Relaxed structures: Fd-3m LiGa(100) on Pm-3n Mo3Ge(100)

5 cells of LiGa(100) on 4 of Mo3Ge(100), with [031] along [010]; the film is strained by +1.6% and +1.6% in the plane and −1.4% along its normal. The learned potential PET-MAD placed the film on the substrate, for up to three pairs of terminations. DFT then relaxed up to 6 Å on each side of the interface, with the rest of the substrate held and the rest of the film rigid, and the same atoms of each slab alone.

The interface (40 Ga, 20 Ge, 40 Li and 60 Mo atoms), relaxed in r2SCAN+rVV10:
160
Lattice="9.8635 0 0 0 9.8635 0 0 0 38.4" pbc="T T F"
Ge 2.466 2.467 7.517
Ge 7.398 2.467 7.517
Ge 2.466 7.399 7.517
Ge 7.398 7.399 7.517
Mo 3.692 0.001 7.729
Mo 8.624 0.001 7.729
Mo 1.244 4.929 7.733
Mo 3.692 4.933 7.729
Mo 6.176 4.929 7.733
Mo 8.624 4.933 7.729
Mo 1.244 9.861 7.733
Mo 6.176 9.861 7.733
Mo 0.002 2.466 8.523
Mo 4.934 2.466 8.523
Mo 0.002 7.397 8.523
Mo 4.934 7.397 8.523
Mo 2.467 1.24 9.947
Mo 7.399 1.24 9.947
Mo 2.467 3.697 9.948
Mo 7.398 3.697 9.948
Mo 2.467 6.171 9.947
Mo 7.399 6.171 9.947
Mo 2.467 8.629 9.948
Mo 7.398 8.629 9.948
Ge 0.002 0.001 10.007
Ge 4.934 0.001 10.007
Ge 0.002 4.932 10.007
Ge 4.934 4.932 10.007
Mo 0 2.466 11.081
Mo 4.931 2.466 11.081
Mo 0 7.398 11.081
Mo 4.931 7.398 11.081
Mo 1.233 0 12.364
Mo 3.699 0 12.364
Mo 6.165 0 12.364
Mo 8.631 0 12.364
Ge 2.466 2.466 12.364
Ge 7.398 2.466 12.364
Mo 1.233 4.932 12.364
Mo 3.699 4.932 12.364
Mo 6.165 4.932 12.364
Mo 8.631 4.932 12.364
Ge 2.466 7.398 12.364
Ge 7.398 7.398 12.364
Mo 4.931 2.471 13.598
Mo 9.862 2.47 13.612
Mo 0.004 7.388 13.575
Mo 4.928 7.393 13.587
Ge 0.004 0.004 14.794
Ge 4.935 0.003 14.804
Mo 2.47 1.242 14.794
Mo 7.398 1.238 14.797
Mo 2.465 3.701 14.833
Mo 7.398 3.693 14.844
Ge 0.007 4.919 14.828
Ge 4.928 4.929 14.827
Mo 2.47 6.165 14.823
Mo 7.399 6.157 14.835
Mo 2.47 8.628 14.79
Mo 7.399 8.617 14.804
Mo 0.003 7.396 16.039
Mo 0.002 2.457 16.12
Mo 4.939 2.469 16.098
Mo 4.938 7.394 16.066
Mo 1.251 0.004 17.213
Mo 3.672 0 17.214
Ge 2.48 7.459 17.239
Mo 6.193 9.851 17.205
Mo 8.596 9.86 17.171
Ge 2.467 2.417 17.25
Ge 7.402 2.382 17.309
Mo 1.22 4.949 17.304
Mo 3.703 4.938 17.282
Mo 6.168 4.919 17.258
Mo 8.641 4.896 17.259
Ge 7.408 7.386 17.298
Mo 0.067 7.42 18.486
Mo 4.914 7.356 18.545
Mo 4.925 2.478 18.573
Mo 9.845 2.588 18.65
Ga 7.314 3.788 19.443
Li 7.619 6.167 19.429
Li 7.337 8.691 19.414
Ga 2.464 3.679 19.468
Ga 2.502 6.285 19.501
Ga 9.827 0.082 19.572
Li 2.549 1.173 19.562
Li 2.332 8.733 19.564
Ga 4.943 9.746 19.581
Li 7.327 1.263 19.791
Li 4.764 4.981 19.87
Li 0.168 5.047 20.174
Ga 9.085 7.75 20.869
Ga 6.04 6.952 20.99
Ga 4.694 1.561 21.335
Ga 8.726 3.003 21.383
Li 1.435 2.341 21.458
Li 3.775 7.948 21.46
Li 5.94 3.894 21.648
Ga 2.668 5.007 21.699
Li 9.453 0.464 22.232
Li 6.263 9.252 22.283
Li 7.971 5.502 22.426
Li 1.287 7.234 22.383
Ga 2.67 0.228 22.658
Ga 6.823 1.974 22.892
Ga 4.699 5.935 22.924
Ga 0.639 4.249 22.965
Li 3.688 3.092 23.153
Ga 8.61 8.005 23.221
Li 4.761 0.947 24.271
Li 8.655 3.093 24.336
Ga 3.68 8.078 24.334
Ga 1.597 2.067 24.372
Li 2.629 5.244 24.407
Li 6.52 7.073 24.385
Li 0.86 9.107 24.433
Ga 7.661 0.149 24.51
Ga 5.816 4.091 24.45
Ga 9.591 6.072 24.565
Li 2.713 0.158 26.016
Ga 9.619 1.142 25.999
Li 6.659 2.131 26.016
Ga 3.701 3.114 25.999
Li 0.741 4.103 26.016
Ga 7.646 5.087 25.999
Li 4.686 6.076 26.016
Ga 1.728 7.06 25.999
Li 8.632 8.049 26.016
Ga 5.674 9.033 25.999
Li 7.645 0.157 27.539
Ga 4.689 1.141 27.531
Li 1.727 2.13 27.539
Ga 8.635 3.114 27.531
Li 5.673 4.102 27.539
Ga 2.716 5.086 27.531
Li 9.618 6.075 27.539
Ga 6.662 7.059 27.531
Li 3.7 8.048 27.539
Ga 0.744 9.032 27.531
Ga 2.716 0.154 29.128
Li 9.618 1.141 29.064
Ga 6.662 2.127 29.128
Li 3.7 3.114 29.064
Ga 0.744 4.099 29.128
Li 7.645 5.087 29.064
Ga 4.689 6.072 29.128
Li 1.727 7.06 29.064
Ga 8.635 8.045 29.128
Li 5.672 9.032 29.064
Ga 7.645 0.155 30.592
Ga 1.727 2.127 30.592
Ga 5.673 4.1 30.592
Ga 9.618 6.073 30.592
Ga 3.7 8.046 30.592
Li 4.688 1.145 30.98
Li 8.633 3.118 30.98
Li 2.715 5.09 30.98
Li 6.661 7.063 30.98
Li 0.743 9.036 30.98

The strained slab of Fd-3m LiGa(100) alone (40 Ga and 40 Li atoms), relaxed in r2SCAN+rVV10:
80
Lattice="9.8635 0 0 0 9.8635 0 0 0 25.6" pbc="T T F"
Li 2.712 0.141 6.966
Li 6.659 2.108 6.965
Li 0.742 4.082 6.968
Li 4.686 6.059 6.967
Li 8.63 8.033 6.967
Ga 9.613 1.121 7.428
Ga 3.691 3.091 7.429
Ga 7.641 5.066 7.431
Ga 1.727 7.042 7.431
Ga 5.672 9.015 7.428
Li 7.642 0.137 8.909
Ga 4.686 1.123 8.89
Li 1.72 2.106 8.908
Ga 8.631 3.095 8.889
Li 5.665 4.08 8.902
Ga 2.714 5.068 8.889
Li 9.616 6.055 8.904
Ga 6.658 7.042 8.889
Li 3.7 8.03 8.906
Ga 0.74 9.014 8.89
Li 9.615 1.122 10.44
Li 3.697 3.095 10.438
Li 7.641 5.067 10.437
Li 1.727 7.04 10.438
Li 5.671 9.013 10.44
Ga 2.712 0.137 10.471
Ga 6.657 2.111 10.471
Ga 0.74 4.083 10.47
Ga 4.685 6.055 10.471
Ga 8.63 8.028 10.47
Ga 7.643 0.137 12.005
Li 4.685 1.123 12.004
Ga 1.725 2.11 12.005
Li 8.63 3.096 12.004
Ga 5.67 4.082 12.005
Li 2.712 5.068 12.005
Ga 9.616 6.055 12.005
Li 6.658 7.04 12.004
Ga 3.698 8.028 12.005
Li 0.74 9.013 12.004
Li 2.711 0.139 13.576
Ga 9.617 1.122 13.559
Li 6.656 2.111 13.576
Ga 3.698 3.095 13.559
Li 0.738 4.084 13.576
Ga 7.644 5.068 13.559
Li 4.684 6.057 13.576
Ga 1.726 7.04 13.559
Li 8.629 8.029 13.576
Ga 5.671 9.013 13.559
Li 7.643 0.138 15.1
Ga 4.687 1.122 15.091
Li 1.725 2.11 15.1
Ga 8.632 3.094 15.091
Li 5.67 4.083 15.1
Ga 2.714 5.067 15.091
Li 9.616 6.056 15.1
Ga 6.659 7.04 15.091
Li 3.697 8.028 15.1
Ga 0.741 9.012 15.091
Li 9.615 1.122 16.624
Li 3.697 3.095 16.624
Li 7.642 5.067 16.624
Li 1.724 7.04 16.624
Li 5.67 9.013 16.624
Ga 2.714 0.134 16.689
Ga 6.659 2.107 16.689
Ga 0.741 4.08 16.689
Ga 4.687 6.053 16.689
Ga 8.632 8.025 16.689
Ga 7.643 0.135 18.152
Ga 1.725 2.108 18.152
Ga 5.67 4.081 18.152
Ga 9.616 6.053 18.152
Ga 3.698 8.026 18.152
Li 4.686 1.125 18.54
Li 8.631 3.098 18.54
Li 2.713 5.071 18.54
Li 6.658 7.043 18.54
Li 0.74 9.016 18.54

The interface (40 Ga, 20 Ge, 40 Li and 60 Mo atoms), relaxed in r2SCAN+rVV10:
160
Lattice="9.8635 0 0 0 9.8635 0 0 0 38.4" pbc="T T F"
Mo 0.004 2.466 7.22
Mo 4.935 2.466 7.22
Mo 0.004 7.398 7.22
Mo 4.935 7.398 7.22
Ge 4.928 0.002 7.935
Ge 9.86 0.002 7.935
Ge 4.928 4.934 7.935
Ge 9.86 4.934 7.935
Mo 2.466 1.224 8.409
Mo 7.397 1.224 8.409
Mo 2.464 3.707 8.404
Mo 7.396 3.707 8.404
Mo 2.466 6.156 8.409
Mo 7.397 6.156 8.409
Mo 2.464 8.639 8.404
Mo 7.396 8.639 8.404
Mo 0.002 2.467 9.529
Mo 4.933 2.467 9.529
Mo 0.002 7.398 9.529
Mo 4.933 7.398 9.529
Mo 1.209 0.001 10.722
Mo 3.724 0 10.72
Mo 6.141 0.001 10.722
Mo 8.655 0 10.72
Mo 1.209 4.933 10.722
Mo 3.724 4.932 10.72
Mo 6.141 4.933 10.722
Mo 8.655 4.932 10.72
Ge 2.469 2.468 10.794
Ge 7.401 2.468 10.794
Ge 2.469 7.4 10.794
Ge 7.401 7.4 10.794
Mo 0.002 2.465 12.005
Mo 4.934 2.465 12.005
Mo 0.002 7.396 12.005
Mo 4.934 7.396 12.005
Ge 0 0 13.211
Ge 4.932 0 13.211
Mo 2.466 1.233 13.211
Mo 7.398 1.233 13.211
Mo 2.466 3.699 13.211
Mo 7.398 3.699 13.211
Ge 0 4.932 13.211
Ge 4.932 4.932 13.211
Mo 2.466 6.165 13.211
Mo 7.398 6.165 13.211
Mo 2.466 8.631 13.211
Mo 7.398 8.631 13.211
Mo 4.938 2.469 14.493
Mo 9.86 2.463 14.492
Mo 4.932 7.399 14.497
Mo 9.863 7.398 14.49
Ge 2.468 2.466 15.64
Ge 7.4 2.466 15.643
Mo 6.166 4.941 15.638
Mo 8.635 4.933 15.627
Mo 6.166 9.861 15.632
Mo 8.634 9.855 15.637
Mo 1.243 4.938 15.671
Mo 3.701 4.939 15.66
Ge 2.466 7.398 15.672
Ge 7.393 7.398 15.656
Mo 1.236 9.857 15.661
Mo 3.693 9.859 15.673
Mo 0 2.465 16.956
Mo 4.94 2.464 16.954
Mo 4.932 7.392 17.011
Mo 9.857 7.403 16.989
Mo 7.399 1.188 18.007
Mo 7.411 3.746 18.006
Mo 7.419 6.124 18.023
Mo 7.386 8.673 18.023
Ge 4.943 0.046 18.072
Ge 9.86 0.042 18.091
Mo 2.46 1.269 18.055
Mo 2.483 3.667 18.053
Ge 4.939 4.893 18.087
Ge 9.86 4.88 18.067
Mo 2.511 6.175 18.099
Mo 2.417 8.626 18.101
Li 0.026 2.449 19.56
Li 4.927 2.487 19.552
Ga 5.208 7.362 19.595
Ga 9.801 7.403 19.555
Ga 3.498 0.189 20.298
Ga 1.461 4.758 20.299
Ga 7.412 2.479 20.444
Li 8.475 5.036 20.363
Li 6.359 9.801 20.367
Li 2.523 7.401 20.632
Li 4.027 4.994 20.662
Li 0.939 9.794 20.67
Ga 2.482 2.473 21.096
Li 7.509 7.461 21.147
Ga 8.442 0.592 21.746
Ga 6.402 4.379 21.737
Ga 0.429 6.404 21.882
Ga 4.567 8.432 21.871
Li 5.318 1.537 21.995
Li 9.512 3.434 21.993
Li 3.103 0.517 22.987
Li 1.882 4.44 22.985
Li 5.425 6.336 23.122
Li 9.444 8.512 23.149
Ga 0.564 1.399 23.201
Ga 4.426 3.579 23.209
Ga 8.29 5.492 23.245
Ga 6.557 9.352 23.249
Li 7.419 2.487 23.321
Ga 2.499 7.42 23.287
Li 0.515 6.379 24.715
Li 4.481 8.454 24.714
Li 8.42 0.521 24.81
Ga 5.393 1.485 24.761
Li 2.495 2.486 24.78
Ga 9.456 3.493 24.759
Li 6.434 4.463 24.811
Ga 3.473 5.458 24.822
Ga 7.424 7.421 24.803
Ga 1.519 9.385 24.824
Ga 3.482 0.516 26.334
Ga 7.427 2.488 26.334
Ga 1.509 4.461 26.334
Ga 5.454 6.434 26.334
Ga 9.4 8.406 26.334
Li 0.521 1.505 26.351
Li 4.467 3.477 26.351
Li 8.412 5.45 26.351
Li 2.494 7.423 26.351
Li 6.439 9.395 26.351
Ga 8.415 0.515 27.866
Li 5.453 1.504 27.874
Ga 2.497 2.488 27.866
Li 9.399 3.476 27.874
Ga 6.442 4.46 27.866
Li 3.481 5.449 27.874
Ga 0.524 6.433 27.866
Li 7.426 7.422 27.874
Ga 4.47 8.406 27.866
Li 1.508 9.394 27.874
Li 3.48 0.515 29.399
Li 7.426 2.488 29.399
Li 1.507 4.461 29.399
Li 5.453 6.434 29.399
Li 9.398 8.406 29.399
Ga 0.524 1.5 29.464
Ga 4.47 3.473 29.464
Ga 8.415 5.446 29.464
Ga 2.497 7.419 29.464
Ga 6.442 9.391 29.464
Ga 5.453 1.501 30.927
Ga 9.399 3.474 30.927
Ga 3.481 5.447 30.927
Ga 7.426 7.419 30.927
Ga 1.508 9.392 30.927
Li 8.414 0.519 31.315
Li 2.496 2.491 31.315
Li 6.441 4.464 31.315
Li 0.523 6.437 31.315
Li 4.468 8.41 31.315
